Relaxed structures: C2/c BiVO4(010) on Ia-3 Lu2O3(100)

4 cells of BiVO4(010) on 1 of Lu2O3(100), with [101] along [001]; the film is strained by +0.2% and +0.0% in the plane and +0.3% along its normal. The learned potential PET-MAD placed the film on the substrate, for up to three pairs of terminations. DFT then relaxed up to 6 Å on each side of the interface, with the rest of the substrate held and the rest of the film rigid, and the same atoms of each slab alone.

The interface (32 Bi, 64 Lu, 224 O and 32 V atoms), relaxed in r2SCAN+rVV10:
352
Lattice="10.2395 0 0 0 10.2395 0 0 0 60.48" pbc="T T F"
O 6.517 3.846 7.431
O 8.832 6.405 7.428
Lu 7.676 5.127 8.57
Lu 5.659 2.553 8.664
Lu 9.704 7.688 8.666
Lu 2.559 0.004 9.056
O 3.798 1.747 9.451
O 1.325 8.504 9.451
O 6.686 1.093 9.74
O 9.054 3.707 9.724
O 6.299 6.54 9.721
O 8.674 9.147 9.738
O 1.27 1.055 10.231
O 3.849 9.192 10.231
O 6.228 3.75 10.269
O 9.127 6.491 10.267
Lu 7.818 2.479 10.963
Lu 7.538 7.766 10.961
Lu 5.226 0.359 11.072
Lu 10.132 9.886 11.072
Lu 2.593 2.447 11.157
Lu 9.99 4.841 11.189
Lu 5.369 5.402 11.189
Lu 2.527 7.798 11.158
O 3.978 3.891 12.108
O 1.143 6.353 12.108
O 9.189 1.201 12.154
O 6.17 9.043 12.154
O 3.575 1.12 12.437
O 1.203 3.571 12.404
O 3.92 6.671 12.403
O 1.545 9.122 12.437
O 8.62 3.979 12.519
O 6.742 6.266 12.517
O 6.389 1.565 12.584
O 8.974 8.679 12.584
Lu 2.561 5.123 13.295
Lu 7.679 0.001 13.366
Lu 4.814 2.562 13.675
Lu 9.9 2.554 13.683
Lu 0.304 7.681 13.675
Lu 5.458 7.688 13.682
Lu 2.559 0 14.03
Lu 7.678 5.121 14.07
O 1.23 1.562 14.818
O 6.349 3.558 14.818
O 9.01 6.682 14.818
O 3.89 8.678 14.818
O 8.678 1.11 14.938
O 3.558 4.01 14.938
O 1.562 6.229 14.938
O 6.682 9.13 14.938
O 4.01 1.23 15.27
O 9.13 3.89 15.27
O 6.229 6.349 15.27
O 1.11 9.01 15.27
Lu 0 0.339 16.268
Lu 2.56 2.56 16.268
Lu 7.68 2.56 16.268
Lu 5.12 4.78 16.268
Lu 0 5.459 16.268
Lu 2.56 7.68 16.268
Lu 7.68 7.68 16.268
Lu 5.12 9.9 16.268
O 6.229 1.23 17.266
O 1.11 3.89 17.266
O 4.01 6.349 17.266
O 9.13 9.01 17.266
O 1.562 1.11 17.598
O 6.682 4.01 17.598
O 8.678 6.229 17.598
O 3.558 9.13 17.598
O 9.01 1.562 17.718
O 3.89 3.558 17.718
O 1.23 6.682 17.718
O 6.349 8.678 17.718
Lu 7.68 0 18.488
Lu 2.56 5.12 18.488
Lu 0.339 2.56 18.828
Lu 5.459 2.56 18.828
Lu 4.78 7.68 18.828
Lu 9.9 7.68 18.828
Lu 2.56 0 19.167
Lu 7.68 5.12 19.167
O 3.89 1.562 19.938
O 9.01 3.558 19.938
O 6.349 6.682 19.938
O 1.23 8.678 19.938
O 6.682 1.11 20.058
O 1.562 4.01 20.058
O 3.558 6.229 20.058
O 8.678 9.13 20.058
O 1.11 1.23 20.39
O 6.229 3.89 20.39
O 9.13 6.349 20.39
O 4.01 9.01 20.39
Lu 5.12 0.339 21.388
Lu 2.56 2.56 21.388
Lu 7.68 2.56 21.388
Lu 0 4.78 21.388
Lu 5.12 5.459 21.388
Lu 2.56 7.68 21.388
Lu 7.68 7.68 21.388
Lu 0 9.9 21.388
O 9.13 1.23 22.386
O 4.01 3.89 22.386
O 1.11 6.349 22.386
O 6.229 9.01 22.386
O 3.558 1.11 22.718
O 8.678 4.01 22.718
O 6.682 6.229 22.718
O 1.562 9.13 22.718
O 6.349 1.562 22.838
O 1.23 3.558 22.838
O 3.89 6.682 22.838
O 9.01 8.678 22.838
Lu 2.56 5.119 23.549
Lu 7.679 -0.001 23.587
Lu 4.77 2.541 23.959
Lu 9.924 2.554 23.958
Lu 0.347 7.698 23.956
Lu 5.434 7.684 23.957
Lu 2.559 0 24.291
Lu 7.677 5.118 24.357
O 1.248 1.563 25.058
O 3.494 3.979 25.103
O 1.623 6.258 25.099
O 3.869 8.675 25.052
O 8.691 1.103 25.157
O 6.317 3.576 25.234
O 9.035 6.661 25.23
O 6.666 9.133 25.157
O 4.04 1.205 25.481
O 9.1 3.874 25.531
O 6.251 6.362 25.533
O 1.076 9.033 25.48
Lu 4.88 4.832 26.39
Lu 0.234 5.402 26.382
Lu 7.708 2.373 26.458
Lu 7.645 7.862 26.46
Lu 0.047 0.336 26.565
Lu 2.638 2.452 26.618
Lu 2.478 7.782 26.609
Lu 5.069 9.898 26.562
O 6.411 1.051 27.402
O 8.94 9.186 27.404
O 1.142 3.812 27.453
O 3.97 6.421 27.465
O 3.916 3.682 27.823
O 1.192 6.561 27.81
O 3.606 9.096 27.848
O 1.504 1.14 27.856
O 9 1.664 28.039
O 6.347 8.573 28.039
Lu 2.545 5.122 28.67
Lu 7.673 10.237 28.717
Lu 0.457 2.494 29.023
Lu 4.646 7.742 29.023
O 1.313 4.18 30.145
O 3.73 6.091 30.184
O 6.932 1.337 30.54
O 8.415 8.881 30.539
O 9.139 3.061 30.713
O 6.204 7.138 30.682
O 1.405 1.566 30.874
O 1.259 7.065 30.949
O 3.688 8.658 30.869
O 3.81 3.156 30.959
V 7.843 2.335 31.589
Bi 4.941 5.227 31.649
V 7.503 7.85 31.561
Bi 0.131 4.952 31.659
V 2.529 2.518 31.791
V 2.579 7.639 31.755
Bi 5.041 0.048 31.947
Bi 0.067 10.101 31.949
O 8.369 6.63 32.312
O 6.978 3.545 32.364
O 8.563 1.157 32.708
O 6.783 8.994 32.713
O 3.289 1.265 32.78
O 1.753 3.78 32.772
O 3.327 6.369 32.767
O 1.83 8.881 32.781
O 0.729 1.143 33.696
O 5.858 1.244 33.694
O 9.471 3.756 33.738
O 5.863 6.389 33.723
O 9.488 8.908 33.685
O 4.383 9.008 33.691
O 4.411 3.818 33.752
O 0.683 6.332 33.764
V 5.122 2.544 34.62
V 10.223 2.483 34.597
Bi 2.548 5.078 34.623
Bi 7.664 5.064 34.615
V 10.216 7.611 34.624
V 5.122 7.665 34.591
Bi 7.672 10.195 34.585
Bi 2.547 10.184 34.652
O 1.246 3.174 35.528
O 6.447 3.243 35.495
O 8.896 6.919 35.498
O 3.857 6.98 35.523
O 3.895 1.844 35.577
O 8.991 1.804 35.562
O 1.212 8.314 35.576
O 6.355 8.341 35.557
O 1.271 0.625 36.612
O 6.391 0.625 36.612
O 3.83 4.405 36.611
O 8.949 4.405 36.611
O 1.271 5.745 36.612
O 6.391 5.745 36.612
O 3.83 9.525 36.611
O 8.949 9.525 36.611
Bi 2.549 2.513 37.534
Bi 7.669 2.513 37.534
V 5.109 5.076 37.543
V 10.229 5.076 37.543
Bi 2.549 7.633 37.534
Bi 7.669 7.633 37.534
V 5.109 10.195 37.543
V 10.229 10.195 37.543
O 4.426 1.252 38.458
O 9.546 1.252 38.458
O 0.673 3.779 38.456
O 5.793 3.779 38.456
O 4.426 6.372 38.458
O 9.546 6.372 38.458
O 0.673 8.899 38.456
O 5.793 8.899 38.456
O 1.875 1.254 39.501
O 6.995 1.254 39.501
O 3.217 3.776 39.504
O 8.336 3.776 39.504
O 1.875 6.373 39.501
O 6.995 6.373 39.501
O 3.217 8.896 39.504
O 8.336 8.896 39.504
Bi 5.109 2.518 40.423
Bi 10.229 2.518 40.423
V 2.549 5.077 40.423
V 7.668 5.077 40.423
Bi 5.109 7.637 40.423
Bi 10.229 7.637 40.423
V 2.549 10.197 40.423
V 7.668 10.197 40.423
O 3.825 0.636 41.355
O 8.944 0.636 41.355
O 1.272 4.397 41.354
O 6.392 4.397 41.354
O 3.825 5.756 41.355
O 8.944 5.756 41.355
O 1.272 9.517 41.354
O 6.392 9.517 41.354
O 1.27 1.845 42.411
O 6.389 1.845 42.411
O 3.831 3.185 42.413
O 8.951 3.185 42.413
O 1.27 6.965 42.411
O 6.389 6.965 42.411
O 3.831 8.305 42.413
O 8.951 8.305 42.413
V 2.549 2.516 43.343
V 7.669 2.516 43.343
Bi 5.109 5.073 43.334
Bi 10.229 5.073 43.334
V 2.549 7.636 43.343
V 7.669 7.636 43.343
Bi 5.109 10.193 43.334
Bi 10.229 10.193 43.334
O 3.233 1.219 44.256
O 8.353 1.219 44.256
O 1.867 3.812 44.258
O 6.986 3.812 44.258
O 3.233 6.339 44.256
O 8.353 6.339 44.256
O 1.867 8.931 44.258
O 6.986 8.931 44.258
O 0.657 1.216 45.304
O 5.777 1.216 45.304
O 4.435 3.814 45.301
O 9.554 3.814 45.301
O 0.657 6.336 45.304
O 5.777 6.336 45.304
O 4.435 8.933 45.301
O 9.554 8.933 45.301
V 5.109 2.517 46.223
V 10.228 2.517 46.223
Bi 2.549 5.077 46.223
Bi 7.669 5.077 46.223
V 5.109 7.637 46.223
V 10.228 7.637 46.223
Bi 2.549 10.197 46.223
Bi 7.669 10.197 46.223
O 3.832 1.837 47.154
O 8.952 1.837 47.154
O 1.265 3.196 47.155
O 6.385 3.196 47.155
O 3.832 6.957 47.154
O 8.952 6.957 47.154
O 1.265 8.316 47.155
O 6.385 8.316 47.155
O 1.228 0.631 48.223
O 6.348 0.631 48.223
O 3.862 4.407 48.25
O 8.982 4.407 48.25
O 1.228 5.75 48.223
O 6.348 5.75 48.223
O 3.862 9.527 48.25
O 8.982 9.527 48.25
Bi 2.535 2.507 49.19
Bi 7.654 2.507 49.19
V 0 5.066 49.179
V 5.12 5.066 49.179
Bi 2.535 7.626 49.19
Bi 7.654 7.626 49.19
V 0 10.185 49.179
V 5.12 10.185 49.179
O 4.338 1.245 50.094
O 9.458 1.245 50.094
O 0.721 3.756 50.062
O 5.841 3.756 50.062
O 4.338 6.365 50.094
O 9.458 6.365 50.094
O 0.721 8.875 50.062
O 5.841 8.875 50.062
O 1.698 1.2 50.987
O 6.818 1.2 50.987
O 1.698 6.32 50.987
O 6.818 6.32 50.987
O 3.335 3.676 51.103
O 8.455 3.676 51.103
O 3.335 8.796 51.103
O 8.455 8.796 51.103
Bi 5.054 2.403 51.9
Bi 10.174 2.403 51.9
V 2.552 5.069 51.937
V 7.672 5.069 51.937
Bi 5.054 7.523 51.9
Bi 10.174 7.523 51.9
V 2.552 10.189 51.937
V 7.672 10.189 51.937
O 3.733 0.779 52.823
O 8.853 0.779 52.823
O 3.733 5.899 52.823
O 8.853 5.899 52.823
O 1.441 4.437 52.947
O 6.561 4.437 52.947
O 1.441 9.557 52.947
O 6.561 9.557 52.947

The strained slab of C2/c BiVO4(010) alone (32 Bi, 128 O and 32 V atoms), relaxed in r2SCAN+rVV10:
192
Lattice="10.2395 0 0 0 10.2395 0 0 0 35.84" pbc="T T F"
O 1.416 1.87 6.865
O 6.535 1.87 6.865
O 1.415 6.989 6.865
O 6.536 6.989 6.865
O 3.708 3.343 6.974
O 8.828 3.342 6.974
O 3.707 8.463 6.974
O 8.827 8.463 6.974
V 2.538 2.507 7.861
V 7.658 2.507 7.861
Bi 5.048 4.966 7.898
Bi 10.168 4.966 7.898
V 2.538 7.626 7.861
V 7.658 7.627 7.861
Bi 5.047 10.085 7.898
Bi 10.167 10.085 7.898
O 3.332 1.114 8.691
O 8.452 1.114 8.691
O 3.332 6.234 8.691
O 8.452 6.234 8.691
O 1.686 3.758 8.821
O 6.806 3.758 8.821
O 1.685 8.877 8.821
O 6.805 8.877 8.821
O 0.716 1.181 9.726
O 5.835 1.181 9.725
O 4.33 3.807 9.695
O 9.449 3.807 9.695
O 0.716 6.3 9.726
O 5.836 6.3 9.726
O 4.329 8.927 9.695
O 9.449 8.927 9.695
V 5.116 2.503 10.601
V 10.236 2.503 10.601
Bi 2.527 5.058 10.606
Bi 7.647 5.058 10.606
V 5.117 7.623 10.601
V 10.236 7.623 10.601
Bi 2.527 10.178 10.606
Bi 7.647 10.178 10.606
O 3.865 1.848 11.535
O 8.985 1.848 11.535
O 3.865 6.968 11.535
O 8.985 6.968 11.535
O 1.222 3.184 11.562
O 6.342 3.184 11.562
O 1.222 8.304 11.562
O 6.342 8.304 11.562
O 1.262 0.624 12.652
O 6.382 0.624 12.652
O 3.82 4.404 12.65
O 8.94 4.404 12.65
O 1.262 5.744 12.652
O 6.382 5.744 12.652
O 3.82 9.523 12.65
O 8.94 9.523 12.65
Bi 2.54 2.511 13.573
Bi 7.66 2.511 13.573
V 5.1 5.074 13.582
V 10.219 5.074 13.582
Bi 2.54 7.631 13.573
Bi 7.66 7.631 13.573
V 5.1 10.194 13.582
V 10.219 10.194 13.582
O 4.417 1.25 14.497
O 9.537 1.25 14.497
O 0.664 3.778 14.495
O 5.784 3.778 14.495
O 4.417 6.37 14.497
O 9.537 6.37 14.497
O 0.664 8.898 14.495
O 5.784 8.898 14.495
O 1.866 1.252 15.54
O 6.985 1.252 15.54
O 3.208 3.775 15.543
O 8.327 3.775 15.543
O 1.866 6.372 15.54
O 6.985 6.372 15.54
O 3.208 8.895 15.543
O 8.327 8.895 15.543
Bi 5.1 2.516 16.462
Bi 10.219 2.516 16.462
V 2.539 5.076 16.462
V 7.659 5.076 16.462
Bi 5.1 7.636 16.462
Bi 10.219 7.636 16.462
V 2.539 10.195 16.462
V 7.659 10.195 16.462
O 3.816 0.634 17.394
O 8.935 0.634 17.394
O 1.263 4.396 17.393
O 6.383 4.396 17.393
O 3.816 5.754 17.394
O 8.935 5.754 17.394
O 1.263 9.515 17.393
O 6.383 9.515 17.393
O 1.261 1.844 18.45
O 6.38 1.844 18.45
O 3.822 3.184 18.452
O 8.942 3.184 18.452
O 1.261 6.963 18.45
O 6.38 6.963 18.45
O 3.822 8.303 18.452
O 8.942 8.303 18.452
V 2.54 2.514 19.383
V 7.66 2.514 19.383
Bi 5.1 5.071 19.373
Bi 10.22 5.071 19.373
V 2.54 7.634 19.383
V 7.66 7.634 19.383
Bi 5.1 10.191 19.373
Bi 10.22 10.191 19.373
O 3.224 1.218 20.295
O 8.344 1.218 20.295
O 1.858 3.81 20.297
O 6.977 3.81 20.297
O 3.224 6.338 20.295
O 8.344 6.338 20.295
O 1.858 8.93 20.297
O 6.977 8.93 20.297
O 0.648 1.215 21.343
O 5.768 1.215 21.343
O 4.426 3.812 21.34
O 9.545 3.812 21.34
O 0.648 6.335 21.343
O 5.768 6.335 21.343
O 4.426 8.932 21.34
O 9.545 8.932 21.34
V 5.099 2.516 22.262
V 10.219 2.516 22.262
Bi 2.54 5.076 22.262
Bi 7.66 5.076 22.262
V 5.099 7.635 22.262
V 10.219 7.635 22.262
Bi 2.54 10.196 22.262
Bi 7.66 10.196 22.262
O 3.823 1.836 23.193
O 8.943 1.836 23.193
O 1.256 3.194 23.194
O 6.376 3.194 23.194
O 3.823 6.955 23.193
O 8.943 6.955 23.193
O 1.256 8.314 23.194
O 6.376 8.314 23.194
O 1.219 0.629 24.263
O 6.339 0.629 24.263
O 3.853 4.406 24.289
O 8.973 4.406 24.289
O 1.219 5.749 24.263
O 6.339 5.749 24.263
O 3.853 9.525 24.289
O 8.973 9.525 24.289
Bi 2.526 2.505 25.23
Bi 7.645 2.505 25.23
V 5.111 5.064 25.218
V 10.231 5.064 25.218
Bi 2.526 7.625 25.23
Bi 7.645 7.625 25.23
V 5.111 10.184 25.218
V 10.231 10.184 25.218
O 4.329 1.244 26.133
O 9.449 1.244 26.133
O 0.712 3.754 26.101
O 5.832 3.754 26.101
O 4.329 6.364 26.133
O 9.449 6.364 26.133
O 0.712 8.874 26.101
O 5.832 8.874 26.101
O 1.689 1.198 27.026
O 6.809 1.198 27.026
O 1.689 6.318 27.026
O 6.809 6.318 27.026
O 3.326 3.675 27.142
O 8.446 3.675 27.142
O 3.326 8.794 27.142
O 8.446 8.794 27.142
Bi 5.045 2.402 27.939
Bi 10.165 2.402 27.939
Bi 5.045 7.522 27.939
Bi 10.165 7.522 27.939
V 2.543 5.068 27.976
V 7.663 5.068 27.976
V 2.543 10.187 27.976
V 7.663 10.187 27.976
O 3.724 0.778 28.862
O 8.844 0.778 28.862
O 3.724 5.897 28.862
O 8.844 5.897 28.862
O 1.432 4.436 28.987
O 6.552 4.436 28.987
O 1.432 9.555 28.987
O 6.552 9.555 28.987

The interface (32 Bi, 64 Lu, 224 O and 32 V atoms), relaxed in r2SCAN+rVV10:
352
Lattice="10.2395 0 0 0 10.2395 0 0 0 60.48" pbc="T T F"
O 6.517 3.846 7.477
O 8.832 6.405 7.474
Lu 7.676 5.127 8.616
Lu 5.659 2.553 8.71
Lu 9.704 7.688 8.712
Lu 2.559 0.004 9.103
O 3.798 1.747 9.497
O 1.325 8.504 9.497
O 6.686 1.093 9.786
O 9.054 3.707 9.77
O 6.299 6.54 9.767
O 8.674 9.147 9.784
O 1.27 1.055 10.277
O 6.228 3.75 10.315
O 9.127 6.491 10.313
O 3.849 9.192 10.277
Lu 7.818 2.479 11.009
Lu 7.538 7.766 11.007
Lu 5.226 0.359 11.118
Lu 10.132 9.886 11.118
Lu 2.593 2.447 11.203
Lu 9.99 4.841 11.235
Lu 5.369 5.402 11.235
Lu 2.527 7.798 11.204
O 9.189 1.201 12.2
O 3.978 3.891 12.155
O 1.143 6.353 12.154
O 6.17 9.043 12.201
O 3.92 6.671 12.449
O 3.575 1.12 12.483
O 1.203 3.571 12.45
O 1.545 9.122 12.483
O 6.389 1.565 12.63
O 8.62 3.979 12.565
O 6.742 6.266 12.563
O 8.974 8.679 12.63
Lu 2.561 5.123 13.341
Lu 7.679 0.001 13.412
Lu 4.814 2.562 13.721
Lu 9.9 2.554 13.729
Lu 0.304 7.681 13.722
Lu 5.458 7.688 13.728
Lu 2.559 0 14.076
Lu 7.678 5.121 14.116
O 1.23 1.562 14.864
O 6.349 3.558 14.864
O 9.01 6.682 14.864
O 3.89 8.678 14.864
O 8.678 1.11 14.984
O 3.558 4.01 14.984
O 1.562 6.229 14.984
O 6.682 9.13 14.984
O 4.01 1.23 15.316
O 9.13 3.89 15.316
O 6.229 6.349 15.316
O 1.11 9.01 15.316
Lu 0 0.339 16.314
Lu 2.56 2.56 16.314
Lu 7.68 2.56 16.314
Lu 5.12 4.78 16.314
Lu 0 5.459 16.314
Lu 2.56 7.68 16.314
Lu 7.68 7.68 16.314
Lu 5.12 9.9 16.314
O 6.229 1.23 17.312
O 1.11 3.89 17.312
O 4.01 6.349 17.312
O 9.13 9.01 17.312
O 1.562 1.11 17.644
O 6.682 4.01 17.644
O 8.678 6.229 17.644
O 3.558 9.13 17.644
O 9.01 1.562 17.765
O 3.89 3.558 17.765
O 1.23 6.682 17.765
O 6.349 8.678 17.765
Lu 7.68 0 18.535
Lu 2.56 5.12 18.535
Lu 0.339 2.56 18.874
Lu 5.459 2.56 18.874
Lu 4.78 7.68 18.874
Lu 9.9 7.68 18.874
Lu 2.56 0 19.214
Lu 7.68 5.12 19.214
O 3.89 1.562 19.984
O 9.01 3.558 19.984
O 6.349 6.682 19.984
O 1.23 8.678 19.984
O 6.682 1.11 20.104
O 1.562 4.01 20.104
O 3.558 6.229 20.104
O 8.678 9.13 20.104
O 1.11 1.23 20.436
O 6.229 3.89 20.436
O 9.13 6.349 20.436
O 4.01 9.01 20.436
Lu 5.12 0.339 21.434
Lu 2.56 2.56 21.434
Lu 7.68 2.56 21.434
Lu 0 4.78 21.434
Lu 5.12 5.459 21.434
Lu 2.56 7.68 21.434
Lu 7.68 7.68 21.434
Lu 0 9.9 21.434
O 9.13 1.23 22.432
O 4.01 3.89 22.432
O 1.11 6.349 22.432
O 6.229 9.01 22.432
O 3.558 1.11 22.764
O 8.678 4.01 22.764
O 6.682 6.229 22.764
O 1.562 9.13 22.764
O 6.349 1.562 22.884
O 1.23 3.558 22.884
O 3.89 6.682 22.884
O 9.01 8.678 22.884
Lu 7.68 0 23.632
Lu 2.559 5.12 23.595
Lu 4.772 2.542 24.002
Lu 9.924 2.555 24.003
Lu 0.348 7.698 24.002
Lu 5.435 7.685 24.002
Lu 2.559 0 24.336
Lu 7.68 5.12 24.402
O 1.248 1.564 25.096
O 3.495 3.981 25.145
O 1.623 6.258 25.147
O 3.87 8.676 25.096
O 8.692 1.106 25.201
O 6.667 9.134 25.2
O 6.321 3.578 25.275
O 9.039 6.662 25.277
O 4.04 1.208 25.524
O 1.077 9.033 25.524
O 9.106 3.877 25.579
O 6.256 6.364 25.576
Lu 4.884 4.836 26.429
Lu 0.236 5.407 26.434
Lu 7.711 2.376 26.503
Lu 7.647 7.864 26.502
Lu 0.048 0.338 26.605
Lu 5.069 9.901 26.603
Lu 2.639 2.457 26.653
Lu 2.478 7.784 26.657
O 6.415 1.052 27.441
O 8.946 9.184 27.445
O 1.147 3.821 27.511
O 3.973 6.426 27.5
O 1.508 1.145 27.889
O 3.923 3.68 27.857
O 1.199 6.556 27.867
O 3.607 9.101 27.89
O 9.007 1.662 28.079
O 6.351 8.576 28.078
Lu 2.569 5.118 28.716
Lu 7.678 10.238 28.756
Lu 0.465 2.498 29.06
Lu 4.652 7.753 29.065
O 1.398 4.133 30.241
O 3.774 6.085 30.197
O 6.942 1.363 30.547
O 8.415 8.899 30.586
O 9.142 3.133 30.709
O 6.208 7.181 30.747
O 1.411 1.581 30.898
O 3.707 8.697 30.907
O 3.848 3.197 30.987
O 1.289 7.103 30.98
V 7.835 2.403 31.574
V 7.49 7.913 31.635
Bi 0.151 5.013 31.679
Bi 4.963 5.302 31.705
V 2.509 2.63 31.773
V 2.57 7.737 31.813
Bi 5.013 0.162 31.977
Bi 0.052 10.202 31.972
O 6.944 3.608 32.311
O 8.341 6.701 32.429
O 8.545 1.267 32.737
O 6.759 9.1 32.733
O 3.252 1.387 32.81
O 1.758 3.882 32.807
O 3.331 6.482 32.812
O 1.806 8.99 32.799
O 0.697 1.251 33.727
O 5.833 1.352 33.729
O 9.463 3.869 33.744
O 9.475 9.01 33.722
O 4.362 9.122 33.729
O 4.412 3.928 33.801
O 0.668 6.442 33.788
O 5.85 6.513 33.779
Bi 7.654 0.072 34.62
V 10.2 2.596 34.618
V 5.098 7.784 34.636
Bi 2.537 0.083 34.68
V 5.107 2.648 34.666
Bi 2.539 5.185 34.659
Bi 7.668 5.212 34.656
V 10.203 7.716 34.654
O 6.422 3.342 35.545
O 8.873 7.017 35.533
O 3.864 1.946 35.616
O 8.963 1.922 35.587
O 1.22 3.284 35.558
O 3.836 7.087 35.569
O 1.189 8.419 35.611
O 6.332 8.462 35.603
O 1.272 0.738 36.634
O 6.392 0.738 36.634
O 3.795 4.516 36.631
O 8.915 4.516 36.631
O 1.272 5.858 36.634
O 6.392 5.858 36.634
O 3.795 9.636 36.631
O 8.915 9.636 36.631
V 5.091 0.07 37.553
V 10.211 0.07 37.553
Bi 2.531 2.63 37.553
Bi 7.651 2.63 37.553
V 5.091 5.19 37.553
V 10.211 5.19 37.553
Bi 2.531 7.75 37.553
Bi 7.651 7.75 37.553
O 4.413 1.346 38.484
O 9.533 1.346 38.484
O 0.652 3.913 38.483
O 5.771 3.913 38.483
O 4.413 6.466 38.484
O 9.533 6.466 38.484
O 0.652 9.033 38.483
O 5.771 9.033 38.483
O 1.864 1.353 39.542
O 6.983 1.353 39.542
O 3.204 3.911 39.541
O 8.323 3.911 39.541
O 1.864 6.473 39.542
O 6.983 6.473 39.542
O 3.204 9.031 39.541
O 8.323 9.031 39.541
V 2.533 0.07 40.473
V 7.653 0.07 40.473
Bi 5.096 2.63 40.464
Bi 10.215 2.63 40.464
V 2.533 5.19 40.473
V 7.653 5.19 40.473
Bi 5.096 7.75 40.464
Bi 10.215 7.75 40.464
O 3.829 0.754 41.386
O 8.949 0.754 41.386
O 1.237 4.508 41.388
O 6.357 4.508 41.388
O 3.829 5.874 41.386
O 8.949 5.874 41.386
O 1.237 9.628 41.388
O 6.357 9.628 41.388
O 1.235 1.956 42.431
O 6.355 1.956 42.431
O 3.832 3.298 42.434
O 8.952 3.298 42.434
O 1.235 7.076 42.431
O 6.355 7.076 42.431
O 3.832 8.418 42.434
O 8.952 8.418 42.434
Bi 5.091 0.07 43.353
Bi 10.211 0.07 43.353
V 2.532 2.63 43.353
V 7.651 2.63 43.353
Bi 5.091 5.19 43.353
Bi 10.211 5.19 43.353
V 2.532 7.75 43.353
V 7.651 7.75 43.353
O 3.212 1.354 44.284
O 8.331 1.354 44.284
O 1.853 3.906 44.285
O 6.973 3.906 44.285
O 3.212 6.473 44.284
O 8.331 6.473 44.284
O 1.853 9.026 44.285
O 6.973 9.026 44.285
O 0.644 1.351 45.341
O 5.763 1.351 45.341
O 4.423 3.913 45.343
O 9.543 3.913 45.343
O 0.644 6.471 45.341
O 5.763 6.471 45.341
O 4.423 9.033 45.343
O 9.543 9.033 45.343
Bi 2.536 0.07 46.264
Bi 7.656 0.07 46.264
V 5.093 2.63 46.273
V 10.213 2.63 46.273
Bi 2.536 5.19 46.264
Bi 7.656 5.19 46.264
V 5.093 7.75 46.273
V 10.213 7.75 46.273
O 3.797 1.948 47.188
O 8.917 1.948 47.188
O 1.27 3.314 47.186
O 6.389 3.314 47.186
O 3.797 7.068 47.188
O 8.917 7.068 47.188
O 1.27 8.434 47.186
O 6.389 8.434 47.186
O 1.211 0.744 48.268
O 6.33 0.744 48.268
O 3.855 4.514 48.265
O 8.975 4.514 48.265
O 1.211 5.864 48.268
O 6.33 5.864 48.268
O 3.855 9.634 48.265
O 8.975 9.634 48.265
V 5.092 0.071 49.216
V 10.212 0.071 49.216
Bi 2.531 2.635 49.216
Bi 7.651 2.635 49.216
V 5.092 5.191 49.216
V 10.212 5.191 49.216
Bi 2.531 7.754 49.216
Bi 7.651 7.754 49.216
O 4.342 1.381 50.109
O 9.462 1.381 50.109
O 0.728 3.89 50.115
O 5.848 3.89 50.115
O 4.342 6.5 50.109
O 9.462 6.5 50.109
O 0.728 9.01 50.115
O 5.848 9.01 50.115
O 1.703 1.392 51.071
O 6.823 1.392 51.071
O 3.365 3.876 51.056
O 8.484 3.876 51.056
O 1.703 6.511 51.071
O 6.823 6.511 51.071
O 3.365 8.995 51.056
O 8.484 8.995 51.056
Bi 5.09 2.626 51.924
Bi 10.21 2.626 51.924
Bi 5.09 7.746 51.924
Bi 10.21 7.746 51.924
V 2.538 0.07 51.959
V 7.658 0.07 51.959
V 2.538 5.19 51.959
V 7.658 5.19 51.959
O 3.688 0.825 52.891
O 8.807 0.825 52.891
O 1.407 4.431 52.903
O 6.527 4.431 52.903
O 3.688 5.945 52.891
O 8.807 5.945 52.891
O 1.407 9.551 52.903
O 6.527 9.551 52.903
